Relaxed point defects in PdCu (I41/amd)

Each is one defect in a periodic cell, named by the atoms that it adds and removes. Nearby atoms may have rearranged, and its site needn't be the most stable one. Unless it was free, the lattice is the bulk crystal's, which may come from another functional.

One Pd vacancy (Cu32Pd31), relaxed in r2SCAN:
63
Lattice="7.4365 7.4365 0 0 -7.4365 7.7073 14.873 -14.873 15.4147" pbc="T T T"
Cu 1.856 1.856 0
Pd 3.718 3.718 0
Cu 5.581 5.581 0
Cu 1.92 0 1.904
Pd 3.746 1.867 1.93
Pd 1.851 -1.842 3.826
Cu 3.718 -3.718 3.854
Pd 5.594 -1.851 3.882
Cu 3.758 0 3.888
Cu 7.436 0 3.868
Pd 9.279 1.851 3.882
Pd 5.569 -3.746 5.777
Cu 7.436 -1.92 5.803
Cu 3.746 -1.837 5.778
Cu 11.127 1.837 5.778
Pd 5.732 0 5.894
Pd 9.141 0 5.894
Pd 7.436 -7.436 7.707
Cu 5.58 -5.58 7.707
Cu 9.293 -5.58 7.707
Pd 7.436 -3.705 7.72
Pd 11.155 -3.718 7.707
Cu 9.292 -1.856 7.707
Cu 13.017 -1.856 7.707
Pd 11.142 0 7.695
Pd 7.436 -9.3 9.638
Cu 5.583 -7.436 9.641
Cu 9.29 -7.436 9.641
Pd 7.436 -5.573 9.638
Pd 11.127 -5.569 9.638
Cu 9.273 -3.69 9.637
Cu 13.036 -3.746 9.637
Pd 11.182 -1.867 9.638
Pd 13.022 -5.594 11.533
Cu 14.873 -3.758 11.527
Cu 11.155 -11.155 11.561
Pd 9.279 -9.288 11.589
Cu 11.115 -7.436 11.595
Pd 9.304 -11.182 13.484
Pd 13.006 -11.127 13.484
Cu 11.127 -9.273 13.485
Cu 14.873 -9.29 13.481
Pd 13.009 -7.436 13.484
Pd 16.737 -7.436 13.484
Cu 14.873 -5.583 13.481
Cu 18.619 -5.6 13.485
Cu 13.017 -13.017 15.415
Pd 14.873 -11.168 15.427
Cu 16.729 -9.293 15.415
Pd 18.604 -7.436 15.402
Pd 14.873 -16.577 17.228
Pd 14.873 -13.169 17.228
Cu 12.953 -14.873 17.319
Cu 16.71 -11.183 17.344
Cu 20.473 -11.127 17.344
Pd 18.564 -9.304 17.345
Cu 14.873 -18.552 19.234
Pd 13.022 -16.715 19.24
Pd 16.724 -13.031 19.24
Cu 14.873 -14.873 19.254
Pd 20.467 -13.022 19.296
Cu 14.873 -20.39 21.218
Pd 16.74 -18.564 21.192
